Relaxed point defects in Sr6CaSnB6O18 (R-3)

Each is one defect in a periodic cell, named by the atoms that it adds and removes. Nearby atoms may have rearranged, and its site needn't be the most stable one. Unless it was free, the lattice is the bulk crystal's, which may come from another functional.

One interstitial Cu atom (B24Ca4CuO72Sn4Sr24, charge +1), loosely relaxed in r2SCAN:
129
Lattice="-6.1546 -10.66 0 6.1546 -10.66 0 0 -7.1067 12.2707" pbc="T T T"
Ca 6.125 -10.659 0.027
Sr -3.092 -13.147 0.245
Sr 2.467 -12.066 0.244
Sr 0.628 -17.387 0.264
O -1.226 -15.507 0.509
O 1.721 -14.595 0.521
O -0.557 -12.511 0.517
B 0.419 -9.178 0.805
B -2.038 -6.465 0.865
B 1.566 -5.731 0.894
O 1.409 -9.992 1.267
O -3.203 -6.969 1.364
O 1.721 -4.473 1.397
O 0.667 -19.595 1.492
Sn -0.021 -14.203 1.525
O -4.985 -12.091 1.492
O 4.299 -10.914 1.558
O -0.658 -8.819 1.569
O 1.869 -6.87 1.623
O -1.201 -5.66 1.593
O -1.419 -18.431 1.659
O 4.422 -13.31 1.726
O -2.992 -10.764 1.72
B -0.446 -19.244 2.195
B -4.152 -11.28 2.215
B 4.568 -12.058 2.258
O 0.504 -15.887 2.582
O -1.739 -13.787 2.573
O 1.2 -12.95 2.589
Sr -2.448 -16.252 2.843
Sr 3.045 -15.236 2.806
Sr -0.679 -11.013 2.81
Sr 2.98 -9.05 2.848
Ca -0.062 -7.09 3.06
Sr -3.714 -8.509 3.305
Sr 0.629 -3.214 3.289
O -0.593 -19.62 3.548
O 4.951 -12.002 3.621
O -4.426 -11.045 3.582
B 0.456 -16.255 3.942
B -2.03 -13.576 3.939
B 1.473 -12.77 3.941
O 1.481 -17.017 4.425
O -3.208 -14.09 4.405
O 1.34 -11.452 4.385
O 1.175 -8.52 4.525
O -1.842 -7.424 4.527
O 0.682 -5.416 4.541
Sn -0.009 -21.311 4.567
O -0.641 -15.916 4.688
O 4.683 -15.056 4.708
O 1.898 -13.785 4.73
O -1.198 -12.797 4.687
O -2.988 -17.851 4.779
O -1.719 -9.808 4.831
Cu 2.881 -10.761 5.011
B -1.582 -8.53 5.285
B 2 -7.721 5.272
B -0.439 -5.111 5.252
O 1.15 -20 5.628
O 0.48 -23.005 5.662
O -1.679 -20.87 5.732
Sr -0.65 -18.099 5.902
Sr -3.094 -11.736 5.919
Sr 3.962 -13.133 5.993
Ca 0.01 -14.182 6.169
Sr 3.06 -16.785 6.405
Sr -3.681 -15.625 6.374
Sr 0.426 -10.252 6.471
O 1.711 -7.503 6.635
O -0.517 -5.391 6.629
O -1.261 -8.356 6.65
B 0.505 -23.345 7.035
B 1.511 -19.886 6.99
B -1.992 -20.657 7.118
O 1.666 -18.621 7.483
O -4.61 -13.443 7.481
O 2.962 -10.476 7.532
O 1.186 -15.633 7.619
O -1.817 -14.503 7.607
O 0.614 -12.441 7.644
O 1.794 -21.008 7.717
Sn -0.005 -7.088 7.682
O -0.595 -23.055 7.802
O -1.157 -19.867 7.829
O -1.714 -16.896 7.854
O 3.237 -14.42 7.909
O -1.521 -11.371 7.897
B -1.562 -15.628 8.342
B 2.025 -14.857 8.366
B -0.493 -12.132 8.384
O 4.421 -17.371 8.703
O -4.937 -16.465 8.709
O 0.497 -8.789 8.715
Sr -0.564 -25.221 9.036
Sr 3.652 -19.886 8.991
Sr -3.106 -18.78 8.996
Ca 0.02 -21.311 9.26
Sr 0.573 -17.417 9.442
Sr 2.428 -12.039 9.445
Sr -3.077 -13.15 9.464
O -1.242 -15.498 9.707
O 1.706 -14.556 9.703
O -0.542 -12.486 9.746
B 4.132 -17.138 10.058
B -4.624 -16.329 10.081
B 0.434 -9.151 10.08
O 2.947 -17.618 10.537
O -4.492 -15.056 10.559
O 1.454 -9.919 10.571
O 1.185 -22.743 10.701
O -1.842 -21.612 10.688
O 0.633 -19.567 10.707
Sn -0.037 -14.2 10.736
O -4.361 -17.445 10.823
O 4.967 -16.344 10.801
O -0.672 -8.824 10.815
O -1.697 -23.997 10.912
O 3.181 -21.425 10.945
O -1.502 -18.477 10.941
B -1.561 -22.734 11.416
B 2.015 -21.937 11.434
B -0.481 -19.242 11.432
O 0.498 -15.899 11.729
O -1.76 -13.809 11.775
O 1.208 -12.958 11.811
Sr 3.057 -15.187 11.865
Sr -2.492 -16.332 12.048
Sr -0.637 -11.009 12.048

One interstitial Cu atom (B24Ca4CuO72Sn4Sr24, charge +3), loosely relaxed in r2SCAN:
129
Lattice="-6.1546 -10.66 0 6.1546 -10.66 0 0 -7.1067 12.2707" pbc="T T T"
Sr 2.465 -12.022 0.192
Sr 0.642 -17.395 0.257
Sr -3.102 -13.137 0.279
O 1.773 -14.49 0.526
O -0.519 -12.498 0.545
O -1.151 -15.543 0.561
B 0.464 -9.154 0.802
B -2.031 -6.426 0.839
B 1.49 -5.673 0.817
O 1.476 -9.932 1.294
O -3.17 -7.004 1.322
O 1.683 -4.416 1.313
O 0.595 -19.569 1.46
Sn 0.019 -14.19 1.545
O -5.023 -12.076 1.474
O 4.322 -10.918 1.457
O -0.646 -8.84 1.54
O 1.757 -6.813 1.529
O -1.216 -5.629 1.594
O -1.558 -18.52 1.705
O 4.459 -13.305 1.699
O -3.047 -10.732 1.785
B -0.516 -19.261 2.186
B 4.552 -12.04 2.201
B -4.22 -11.276 2.233
O 0.638 -15.863 2.549
O -1.737 -13.797 2.565
Sr -2.512 -16.317 2.732
O 1.142 -12.843 2.696
Sr -0.715 -11.023 2.674
Sr 3.073 -15.136 2.807
Ca -0.072 -7.123 3.027
Sr 3.062 -9.401 3.116
Sr 0.515 -3.251 3.221
Sr 2.313 -19.149 3.279
O -0.57 -19.608 3.563
O 4.772 -11.92 3.594
O -4.536 -11.067 3.597
B 0.493 -16.288 3.877
B -2.111 -13.66 3.908
B 1.276 -12.76 4.077
O -3.334 -14.105 4.303
O 1.507 -17.02 4.43
O 1.252 -8.432 4.487
O 0.607 -5.42 4.512
Sn -0.133 -21.318 4.597
O -0.659 -16.001 4.552
O -1.82 -7.86 4.584
O -2.938 -17.726 4.713
O 0.967 -11.489 4.658
O 4.609 -15.047 4.775
O 1.787 -13.772 4.801
O -1.286 -12.997 4.772
O -1.464 -10.171 5.01
B 2.052 -7.562 5.181
B -0.483 -5.103 5.263
B -1.381 -8.82 5.423
O 0.308 -23.054 5.648
O 1.134 -20.079 5.639
O -1.833 -20.896 5.732
Sr -0.646 -18.133 5.844
Sr -3.402 -11.863 5.798
Cu -0.484 -11.506 5.932
Sr 3.817 -12.935 5.97
Ca -0.009 -14.506 6.121
Sr -3.703 -15.587 6.334
Sr 3.1 -16.81 6.381
Sr 1.416 -9.836 6.543
O 1.802 -7.391 6.576
O -0.535 -5.455 6.624
O -0.949 -8.592 6.711
B 0.401 -23.385 7.031
B 1.529 -19.948 6.991
B -1.85 -20.689 7.136
O 0.542 -12.39 7.282
O -4.669 -13.454 7.425
O 1.769 -18.685 7.459
O -1.502 -11.458 7.546
O 1.244 -15.688 7.63
O -1.809 -14.485 7.602
O 1.815 -21.077 7.719
Sn 0.077 -7.078 7.704
O -0.644 -23.069 7.838
O -0.996 -19.831 7.751
O -1.631 -16.872 7.827
O 3.244 -10.573 7.807
O 3.227 -14.358 7.893
B -0.503 -12.186 8.189
B -1.549 -15.612 8.341
B 2.05 -14.855 8.359
O 4.459 -17.431 8.656
O -4.902 -16.402 8.692
O 0.784 -8.715 8.722
Sr -0.627 -25.243 9.031
Sr 3.636 -19.864 8.969
Sr -2.92 -18.721 9.08
Ca 0.025 -21.337 9.283
Sr 0.615 -17.441 9.412
Sr -3.155 -13.205 9.471
O -0.501 -12.495 9.496
Sr 2.529 -12.081 9.604
O -1.262 -15.48 9.712
O 1.691 -14.525 9.677
B 4.142 -17.175 10.011
B -4.595 -16.297 10.066
B 0.558 -9.135 10.054
O 2.96 -17.68 10.469
O -4.493 -15.031 10.568
O 1.509 -9.941 10.603
O 0.635 -19.573 10.705
Sn -0.033 -14.203 10.727
O -0.61 -8.811 10.688
O 1.204 -22.729 10.751
O -1.786 -21.597 10.779
O -4.315 -17.416 10.797
O 4.951 -16.364 10.754
O 3.205 -21.413 10.905
O -1.709 -23.992 10.963
O -1.458 -18.428 11.003
B 2.045 -21.9 11.442
B -1.52 -22.738 11.481
B -0.453 -19.231 11.457
O 0.535 -15.891 11.72
O -1.747 -13.71 11.725
O 1.12 -12.866 11.724
Sr 3.068 -15.257 11.956
Sr -0.631 -10.953 12.012
Sr -2.508 -16.286 12.082
Ca 6.147 -17.754 12.238

One interstitial Cu atom (B24Ca4CuO72Sn4Sr24, charge -1), loosely relaxed in r2SCAN:
129
Lattice="-6.1546 -10.66 0 6.1546 -10.66 0 0 -7.1067 12.2707" pbc="T T T"
Ca -0.001 -21.319 0.006
Sr 0.591 -17.412 0.224
Sr -3.068 -13.126 0.227
Sr 2.473 -12.101 0.219
O -1.212 -15.504 0.506
O 1.721 -14.617 0.506
O -0.513 -12.519 0.506
B 0.483 -9.209 0.824
B -2.065 -6.473 0.824
B 1.579 -5.634 0.822
O 1.523 -9.947 1.304
O -3.224 -7.004 1.304
O 1.694 -4.365 1.304
O 0.614 -19.575 1.472
Sn -0.002 -14.212 1.537
O -4.954 -12.062 1.472
O 4.336 -10.998 1.467
O -0.625 -8.901 1.563
O 1.869 -6.748 1.56
O -1.244 -5.667 1.561
O -1.525 -18.516 1.709
O 4.49 -13.381 1.709
O -2.967 -10.741 1.712
B -0.502 -19.268 2.207
B 4.628 -12.117 2.204
B -4.13 -11.251 2.208
O 0.474 -15.927 2.556
O -1.723 -13.768 2.556
O 1.247 -12.944 2.557
Sr -2.399 -16.311 2.817
Sr 3.019 -15.238 2.817
Sr -0.623 -11.085 2.817
Ca 0.001 -7.105 2.859
Sr 3.078 -9.674 3.26
Sr -3.752 -8.495 3.257
Sr 0.669 -3.16 3.257
O -0.573 -19.641 3.56
O 4.982 -11.986 3.557
O -4.42 -11.005 3.56
B 0.502 -16.297 3.93
B -2.059 -13.604 3.929
B 1.554 -12.741 3.932
O 1.582 -17.026 4.33
O -3.231 -14.171 4.329
O 1.647 -11.443 4.336
O 1.323 -8.376 4.487
O -1.755 -7.606 4.494
O 0.442 -5.333 4.496
Sn -0.003 -21.32 4.62
O -0.56 -15.985 4.712
O 1.811 -13.818 4.712
O -1.256 -12.843 4.712
O -2.95 -17.579 4.78
O 4.407 -15.063 4.765
O -1.457 -9.968 4.773
B -1.751 -8.758 5.328
B 2.314 -7.794 5.327
B -0.559 -4.762 5.328
Cu 0.008 -7.114 5.429
O 0.551 -23.016 5.619
O -1.746 -20.956 5.62
O 1.187 -19.994 5.618
Sr -0.803 -18.174 5.981
Sr 3.823 -12.923 5.973
Sr -3.029 -11.54 5.977
Ca -0.004 -14.213 6.158
Sr 3.047 -16.882 6.358
Sr -3.839 -15.518 6.359
Sr 0.79 -10.235 6.358
O -2.162 -8.656 6.624
O 2.436 -8.213 6.618
O -0.272 -4.471 6.628
B 0.578 -23.338 7.004
B -2.04 -20.816 7.004
B 1.454 -19.807 7.003
O 1.398 -18.529 7.469
O -4.442 -13.268 7.472
O 3.038 -10.847 7.473
O 1.246 -15.611 7.6
O -1.838 -14.592 7.601
O 0.588 -12.436 7.602
Sn 0 -7.104 7.74
O -0.514 -23.049 7.769
O 1.75 -20.898 7.768
O -1.243 -20.016 7.77
O -1.657 -16.97 7.958
O 3.216 -14.267 7.957
O -1.561 -11.4 7.956
B -1.566 -15.681 8.369
B 2.053 -14.831 8.368
B -0.492 -12.126 8.369
O 4.407 -17.281 8.712
O -4.86 -16.497 8.71
O 0.453 -8.861 8.711
Sr -0.59 -25.189 8.975
Sr 3.644 -19.898 8.974
Sr -3.057 -18.873 8.969
Ca -0.002 -21.319 9.214
Sr -3.037 -13.153 9.448
Sr 0.598 -17.372 9.45
Sr 2.434 -12.113 9.453
O -1.233 -15.489 9.735
O 1.719 -14.638 9.733
O -0.492 -12.511 9.734
B 4.131 -17.108 10.083
B -4.576 -16.342 10.082
B 0.441 -9.185 10.083
O 2.972 -17.64 10.561
O -4.461 -15.072 10.562
O 1.483 -9.92 10.564
O 1.19 -22.765 10.684
O -1.849 -21.63 10.685
O 0.653 -19.566 10.684
Sn -0.001 -14.215 10.736
O -4.329 -17.46 10.831
O 4.978 -16.335 10.832
O -0.651 -8.838 10.83
O -1.708 -24.017 10.95
O 3.189 -21.451 10.95
O -1.486 -18.493 10.951
B -1.568 -22.744 11.421
B 2.015 -21.965 11.42
B -0.452 -19.252 11.42
O 0.536 -15.911 11.753
O -1.741 -13.827 11.753
O 1.201 -12.898 11.752
Sr -2.443 -16.344 12.025
Sr 3.067 -15.264 12.019
Sr -0.626 -11.025 12.017

One interstitial Cu atom (B24Ca4CuO72Sn4Sr24, atomic moments summing to 0.9 μB), loosely relaxed in r2SCAN:
129
Lattice="-6.1546 -10.66 0 6.1546 -10.66 0 0 -7.1067 12.2707" pbc="T T T"
Ca 6.112 -10.656 0.112
Sr 0.636 -17.367 0.23
Sr -3.089 -13.148 0.236
Sr 2.465 -12.059 0.244
O -1.228 -15.493 0.489
O 1.711 -14.603 0.503
O -0.545 -12.51 0.508
B 0.433 -9.172 0.808
B -2.038 -6.468 0.866
B 1.561 -5.727 0.902
O 1.436 -9.97 1.267
O -3.203 -6.975 1.36
O 1.717 -4.467 1.396
O 0.64 -19.536 1.496
O -1.464 -18.397 1.528
Sn -0.019 -14.201 1.522
O -4.953 -12.096 1.525
O 4.372 -13.349 1.61
O 4.278 -10.954 1.649
O -2.944 -10.787 1.629
O -0.644 -8.822 1.572
O 1.858 -6.862 1.635
O -1.199 -5.671 1.597
B -0.458 -19.085 2.183
B -4.046 -11.331 2.226
B 4.465 -12.159 2.29
O 0.488 -15.895 2.571
O -1.737 -13.784 2.568
O 1.201 -12.953 2.587
Sr -2.426 -16.26 2.846
Sr 3.044 -15.23 2.817
Sr -0.685 -11.016 2.826
Sr 3.025 -9.028 2.859
Ca -0.07 -7.094 3.069
Sr -3.783 -8.503 3.34
Sr 0.648 -3.187 3.328
O -0.561 -19.234 3.557
O -4.188 -11.171 3.605
O 4.714 -12.236 3.663
B 0.473 -16.247 3.943
B -2.032 -13.595 3.941
B 1.469 -12.772 3.944
Sn -0.016 -21.318 4.442
O 1.535 -16.957 4.418
O -3.189 -14.156 4.402
O 1.338 -11.459 4.39
O 1.178 -8.513 4.516
O -1.852 -7.45 4.527
O 0.657 -5.41 4.542
O -0.623 -15.925 4.693
O 4.626 -15.123 4.743
O 1.874 -13.793 4.734
O -1.214 -12.809 4.692
O -3.019 -17.801 4.784
O -1.663 -9.825 4.846
Cu 2.889 -10.751 4.991
B -1.571 -8.544 5.29
B 1.99 -7.709 5.27
B -0.459 -5.126 5.266
O 0.46 -23.075 5.649
O 1.23 -20.016 5.623
O -1.725 -20.763 5.735
Sr -0.643 -18.142 5.881
Sr -3.125 -11.708 5.9
Sr 3.978 -13.125 5.965
Ca 0.001 -14.188 6.167
Sr 3.066 -16.778 6.399
Sr -3.688 -15.637 6.374
Sr 0.442 -10.252 6.464
O 1.7 -7.522 6.641
O -1.261 -8.351 6.66
O -0.497 -5.395 6.651
B 0.495 -23.382 7.018
B 1.543 -19.885 6.982
B -2.017 -20.618 7.12
O 1.677 -18.618 7.492
O -4.616 -13.464 7.495
O 1.187 -15.632 7.622
O -1.818 -14.509 7.612
O 0.616 -12.443 7.644
O 2.954 -10.461 7.567
O 1.81 -21 7.738
Sn -0.005 -7.092 7.699
O -0.595 -23.071 7.8
O -1.17 -19.849 7.851
O -1.72 -16.9 7.86
O 3.237 -14.42 7.913
O -1.517 -11.369 7.901
B -1.566 -15.633 8.346
B 2.026 -14.856 8.367
B -0.49 -12.132 8.383
O 4.426 -17.365 8.723
O -4.929 -16.486 8.733
O 0.485 -8.794 8.738
Sr -0.564 -25.234 9.02
Sr 3.656 -19.881 8.989
Sr -3.109 -18.776 9.005
Ca 0.017 -21.31 9.226
Sr 0.569 -17.428 9.425
Sr -3.08 -13.142 9.443
Sr 2.435 -12.038 9.438
O -1.238 -15.501 9.711
O 1.704 -14.549 9.702
O -0.539 -12.491 9.745
B 4.139 -17.137 10.081
B -4.627 -16.34 10.106
B 0.427 -9.144 10.106
O 2.949 -17.618 10.549
O -4.483 -15.061 10.563
O 1.447 -9.92 10.585
O 1.182 -22.739 10.676
O -1.843 -21.594 10.671
O 0.64 -19.574 10.695
Sn -0.034 -14.204 10.736
O 4.972 -16.347 10.825
O -0.673 -8.811 10.845
O -1.698 -23.978 10.885
O 3.177 -21.427 10.931
O -1.491 -18.478 10.931
O -4.373 -17.45 10.859
B -1.562 -22.717 11.396
B 2.009 -21.934 11.415
B -0.473 -19.246 11.422
O 0.497 -15.899 11.727
Sr 3.054 -15.169 11.849
O -1.757 -13.802 11.773
O 1.21 -12.965 11.814
Sr -2.483 -16.329 12.041
Sr -0.639 -11.016 12.041

One interstitial Cu atom (B24Ca4CuO72Sn4Sr24, charge +2, atomic moments summing to 1 μB), loosely relaxed in r2SCAN:
129
Lattice="-6.1546 -10.66 0 6.1546 -10.66 0 0 -7.1067 12.2707" pbc="T T T"
Sr 2.456 -12.045 0.193
Sr 0.643 -17.388 0.25
Sr -3.097 -13.144 0.272
O -1.158 -15.542 0.548
O 1.762 -14.527 0.51
O -0.529 -12.506 0.54
B 0.46 -9.155 0.82
B -2.029 -6.44 0.847
B 1.498 -5.678 0.834
O 1.48 -9.93 1.298
O -3.171 -7.012 1.33
O 1.678 -4.416 1.324
O 4.319 -10.936 1.443
O 0.592 -19.568 1.474
Sn 0.019 -14.198 1.542
O -5.018 -12.075 1.469
O -0.644 -8.844 1.568
O 1.763 -6.81 1.554
O -1.212 -5.64 1.598
O -1.568 -18.527 1.709
O 4.465 -13.321 1.702
O -3.037 -10.738 1.781
B -0.525 -19.261 2.193
B 4.554 -12.052 2.193
B -4.212 -11.276 2.228
O 0.606 -15.884 2.549
O -1.743 -13.816 2.557
O 1.167 -12.865 2.645
Sr -2.494 -16.332 2.739
Sr -0.68 -11.024 2.726
Sr 3.07 -15.16 2.818
Ca -0.067 -7.117 3.048
Sr 3.054 -9.489 3.152
Sr 0.518 -3.239 3.232
Sr -3.792 -8.505 3.304
O -0.59 -19.612 3.568
O 4.78 -11.914 3.585
O -4.535 -11.067 3.59
B 0.488 -16.281 3.889
B -2.109 -13.65 3.898
B 1.362 -12.745 4.031
O -3.321 -14.102 4.317
O 1.502 -17.029 4.422
O 1.269 -8.422 4.489
O 0.612 -5.402 4.523
Sn -0.122 -21.313 4.6
O -0.645 -15.97 4.587
O 1.152 -11.482 4.589
O -1.815 -7.741 4.588
O -2.922 -17.721 4.741
O 1.81 -13.81 4.741
O -1.276 -12.952 4.726
O 4.616 -15.023 4.784
O -1.524 -10.095 4.972
B 2.069 -7.569 5.198
B -0.482 -5.085 5.271
B -1.419 -8.764 5.388
O 0.321 -23.053 5.637
O 1.142 -20.07 5.634
O -1.824 -20.891 5.718
Sr -3.383 -11.823 5.823
Sr -0.623 -18.12 5.86
Cu -0.528 -11.508 5.912
Sr 3.774 -12.9 5.962
Ca 0.022 -14.413 6.127
Sr -3.708 -15.593 6.344
Sr 3.099 -16.797 6.355
Sr 1.356 -9.876 6.529
O 1.798 -7.412 6.59
O -0.532 -5.438 6.633
O -0.979 -8.555 6.693
B 0.4 -23.388 7.018
B 1.518 -19.933 6.992
B -1.865 -20.68 7.12
O -4.671 -13.455 7.42
O 0.563 -12.358 7.366
O 1.759 -18.67 7.455
O 1.236 -15.684 7.618
O -1.808 -14.518 7.591
O 1.792 -21.057 7.725
O -1.009 -19.827 7.738
O -1.561 -11.476 7.668
Sn 0.06 -7.078 7.693
O -0.651 -23.073 7.816
O -1.637 -16.901 7.846
O 3.221 -10.56 7.779
O 3.217 -14.353 7.889
B -0.502 -12.16 8.237
B -1.545 -15.635 8.341
B 2.046 -14.863 8.357
O 4.446 -17.429 8.662
O -4.915 -16.409 8.694
O 0.745 -8.715 8.725
Sr 3.675 -19.905 8.925
Sr -0.632 -25.245 9.015
Sr -2.935 -18.74 9.072
Ca 0.009 -21.336 9.27
Sr 0.61 -17.436 9.413
Sr -3.116 -13.178 9.442
O -0.489 -12.503 9.561
Sr 2.496 -12.08 9.557
O -1.252 -15.491 9.71
O 1.7 -14.567 9.688
B 4.134 -17.176 10.018
B -4.594 -16.295 10.064
B 0.544 -9.134 10.059
O 2.952 -17.678 10.479
O -4.481 -15.028 10.557
O 1.508 -9.932 10.599
O 1.206 -22.737 10.719
O 0.622 -19.575 10.702
Sn -0.028 -14.201 10.721
O -0.617 -8.815 10.708
O -1.806 -21.618 10.758
O -4.316 -17.413 10.799
O 4.947 -16.365 10.759
O 3.199 -21.41 10.9
O -1.712 -24.009 10.958
O -1.473 -18.438 10.996
B 2.041 -21.913 11.424
B -1.531 -22.751 11.468
B -0.466 -19.236 11.454
O 0.518 -15.887 11.738
O -1.744 -13.733 11.738
O 1.144 -12.885 11.739
Sr 3.057 -15.268 11.979
Sr -0.632 -10.973 12.001
Sr -2.482 -16.303 12.073
Ca 6.148 -17.756 12.241

One interstitial Zn atom (B24Ca4O72Sn4Sr24Zn, charge +2), loosely relaxed in r2SCAN:
129
Lattice="-6.1546 -10.66 0 6.1546 -10.66 0 0 -7.1067 12.2707" pbc="T T T"
Sr 0.651 -17.396 0.241
Sr 2.48 -12.079 0.184
Sr -3.092 -13.153 0.282
O 1.766 -14.566 0.512
O -0.528 -12.534 0.53
O -1.173 -15.548 0.555
B 0.474 -9.147 0.805
B -2.004 -6.441 0.839
B 1.519 -5.686 0.838
O 1.468 -9.952 1.295
O -3.153 -7.006 1.32
O 1.698 -4.424 1.333
O 4.327 -10.951 1.445
O 0.604 -19.571 1.482
Sn 0.027 -14.221 1.533
O -5.003 -12.078 1.485
O -0.635 -8.827 1.544
O 1.781 -6.817 1.562
O -1.191 -5.646 1.599
O -1.557 -18.532 1.711
O 4.479 -13.338 1.707
O -3.021 -10.737 1.772
B -0.516 -19.266 2.199
B 4.571 -12.067 2.194
B -4.192 -11.276 2.235
O 0.596 -15.901 2.553
O -1.709 -13.79 2.581
O 1.206 -12.892 2.606
Sr -0.658 -11.014 2.624
Sr -2.482 -16.347 2.754
Sr 3.08 -15.193 2.813
Ca -0.047 -7.121 3.053
Sr 3.051 -9.523 3.165
Sr 0.53 -3.251 3.237
Sr -3.772 -8.506 3.303
O -0.586 -19.62 3.571
O 4.805 -11.925 3.584
O -4.502 -11.059 3.597
B 0.496 -16.281 3.9
B -2.114 -13.666 3.906
B 1.435 -12.746 3.977
O -3.318 -14.125 4.307
O 1.516 -17.024 4.425
O 1.279 -11.457 4.495
O 1.281 -8.431 4.502
O 0.622 -5.411 4.53
Sn -0.099 -21.315 4.59
O -0.628 -15.963 4.609
O -1.799 -7.726 4.593
O 1.82 -13.807 4.727
O -2.914 -17.721 4.755
O 4.627 -15.03 4.781
O -1.298 -13 4.794
O -1.473 -10.084 4.933
B 2.079 -7.575 5.209
B -0.474 -5.094 5.273
B -1.389 -8.755 5.373
O 0.341 -23.051 5.639
O 1.153 -20.064 5.633
O -1.803 -20.906 5.72
Zn -0.452 -11.572 5.652
Sr -0.622 -18.127 5.861
Sr 3.797 -12.903 5.947
Sr -3.373 -11.798 5.895
Ca 0.05 -14.435 6.161
Sr 3.118 -16.809 6.358
Sr -3.7 -15.59 6.353
Sr 1.355 -9.877 6.55
O 1.805 -7.42 6.602
O -0.528 -5.449 6.635
O -0.961 -8.569 6.686
B 0.403 -23.394 7.019
B 1.501 -19.916 6.999
B -1.852 -20.688 7.119
O 0.458 -12.224 7.285
O -4.67 -13.458 7.429
O 1.746 -18.653 7.454
O 1.258 -15.695 7.635
O -1.789 -14.547 7.589
O 1.751 -21.039 7.737
O -1.003 -19.832 7.74
Sn 0.06 -7.087 7.706
O -0.654 -23.079 7.809
O -1.739 -11.523 7.832
O 3.232 -10.567 7.778
O -1.621 -16.926 7.865
O 3.226 -14.343 7.873
B -0.581 -12.109 8.224
B -1.531 -15.655 8.348
B 2.076 -14.873 8.366
O 4.442 -17.448 8.662
O -4.915 -16.414 8.695
O 0.75 -8.722 8.733
Sr 3.676 -19.94 8.931
Sr -0.611 -25.245 9.014
Sr -2.929 -18.751 9.083
Ca 0 -21.354 9.274
Sr 0.628 -17.44 9.43
Sr -3.082 -13.166 9.434
O -0.379 -12.512 9.54
Sr 2.471 -12.077 9.549
O -1.229 -15.497 9.715
O 1.745 -14.586 9.699
B 4.14 -17.194 10.021
B -4.591 -16.304 10.064
B 0.55 -9.136 10.069
O 2.96 -17.689 10.491
O -4.47 -15.04 10.564
O 1.518 -9.928 10.612
O 1.215 -22.747 10.707
O 0.632 -19.592 10.699
Sn -0.003 -14.196 10.707
O -0.612 -8.824 10.716
O -1.818 -21.629 10.76
O -4.309 -17.424 10.796
O 4.959 -16.379 10.753
O 3.21 -21.421 10.921
O -1.698 -24.018 10.959
O -1.453 -18.437 11
B 2.048 -21.933 11.423
B -0.454 -19.249 11.449
B -1.537 -22.76 11.469
O 0.552 -15.878 11.73
O -1.717 -13.725 11.731
O 1.171 -12.89 11.743
Sr 3.079 -15.278 11.984
Sr -0.617 -10.991 11.994
Sr -2.483 -16.284 12.053
Ca -6.147 -17.762 12.247

One interstitial Zn atom (B24Ca4O72Sn4Sr24Zn), loosely relaxed in r2SCAN:
129
Lattice="-6.1546 -10.66 0 6.1546 -10.66 0 0 -7.1067 12.2707" pbc="T T T"
Sr 0.606 -17.406 0.233
Sr -3.069 -13.142 0.243
Sr 2.461 -12.09 0.234
O -1.205 -15.506 0.519
O 1.721 -14.609 0.52
O -0.519 -12.523 0.519
B 0.474 -9.211 0.835
B -2.066 -6.466 0.834
B 1.585 -5.643 0.836
O 1.501 -9.946 1.337
O -3.217 -6.986 1.335
O 1.707 -4.386 1.339
O 0.663 -19.601 1.433
O -5.003 -12.091 1.433
O 4.334 -10.939 1.432
Sn -0.001 -14.21 1.556
O -0.643 -8.894 1.568
O 1.871 -6.768 1.569
O -1.233 -5.657 1.567
O -1.462 -18.521 1.669
O 4.459 -13.32 1.668
O -3.002 -10.797 1.667
B -0.448 -19.283 2.172
B 4.615 -12.061 2.171
B -4.17 -11.289 2.171
O 0.503 -15.918 2.582
O -1.731 -13.795 2.581
O 1.228 -12.921 2.581
Sr -2.353 -16.354 2.791
Sr 3.033 -15.173 2.788
Sr -0.683 -11.104 2.787
Ca -0.002 -7.105 2.807
Sr 3.104 -9.641 3.252
Sr -3.749 -8.523 3.254
Sr 0.647 -3.145 3.255
O -0.488 -19.631 3.534
O 4.938 -11.918 3.532
O -4.454 -11.077 3.532
B 0.522 -16.277 3.956
B -2.052 -13.631 3.954
B 1.531 -12.725 3.954
O 1.602 -16.992 4.391
O -3.211 -14.21 4.389
O 1.611 -11.432 4.39
O -2.792 -17.971 4.535
O 4.668 -14.725 4.511
O -1.881 -9.907 4.517
Sn -0.001 -21.318 4.601
O 1.23 -8.365 4.586
O -1.709 -7.536 4.6
O 0.479 -5.4 4.602
O -0.566 -15.978 4.719
O 1.815 -13.817 4.718
O -1.249 -12.837 4.716
B -1.793 -8.8 5.283
B 2.363 -7.821 5.285
B -0.58 -4.702 5.281
Zn 0.003 -7.1 5.482
O 0.53 -23.019 5.623
O -1.736 -20.924 5.626
O 1.209 -20.012 5.625
Sr -3.073 -11.633 5.946
Sr -0.694 -18.165 5.951
Sr 3.768 -12.836 5.952
Ca 0 -14.208 6.167
Sr -3.769 -15.552 6.443
Sr 3.045 -16.822 6.453
Sr 0.752 -10.264 6.451
O -3.775 -18.514 6.639
O 5.535 -15.368 6.635
O -1.792 -8.821 6.637
B 0.515 -23.348 7.001
B -2.007 -20.754 7.007
B 1.496 -19.864 7.005
O 1.562 -18.589 7.49
O -4.572 -13.39 7.483
O 3.016 -10.683 7.494
O 1.224 -15.623 7.625
O -1.834 -14.565 7.625
O 0.606 -12.44 7.625
O -0.579 -23.026 7.75
O 1.766 -20.975 7.751
O -1.181 -19.965 7.754
Sn -0.001 -7.11 7.844
O -1.62 -16.942 7.92
O 3.163 -14.231 7.928
O -1.572 -11.461 7.93
B -1.535 -15.666 8.376
B 2.022 -14.81 8.379
B -0.498 -12.159 8.379
O 4.36 -17.371 8.717
O -4.91 -16.414 8.712
O 0.547 -8.863 8.72
Sr -0.631 -25.164 8.97
Sr 3.64 -19.945 8.974
Sr -3.014 -18.862 8.976
Ca 0 -21.322 9.226
Sr 0.604 -17.392 9.456
Sr -3.056 -13.148 9.451
Sr 2.445 -12.102 9.455
O -1.219 -15.503 9.742
O 1.72 -14.624 9.745
O -0.506 -12.515 9.745
B 4.105 -17.131 10.086
B -4.581 -16.31 10.082
B 0.471 -9.198 10.09
O 2.946 -17.626 10.592
O -4.436 -15.059 10.589
O 1.482 -9.949 10.597
O 1.18 -22.754 10.697
O -1.835 -21.624 10.696
O 0.651 -19.582 10.696
O -4.331 -17.458 10.781
O 4.975 -16.34 10.782
Sn -0.004 -14.215 10.751
O -0.648 -8.841 10.788
O -1.714 -24.011 10.951
O 3.189 -21.46 10.955
O -1.474 -18.489 10.952
B -1.559 -22.743 11.43
B 2.012 -21.958 11.432
B -0.454 -19.258 11.431
O 0.538 -15.915 11.767
O -1.748 -13.832 11.766
O 1.201 -12.895 11.769
Sr -2.466 -16.354 12.028
Sr 3.082 -15.28 12.022
Sr -0.622 -11.007 12.03
Ca -0.001 -7.105 12.245
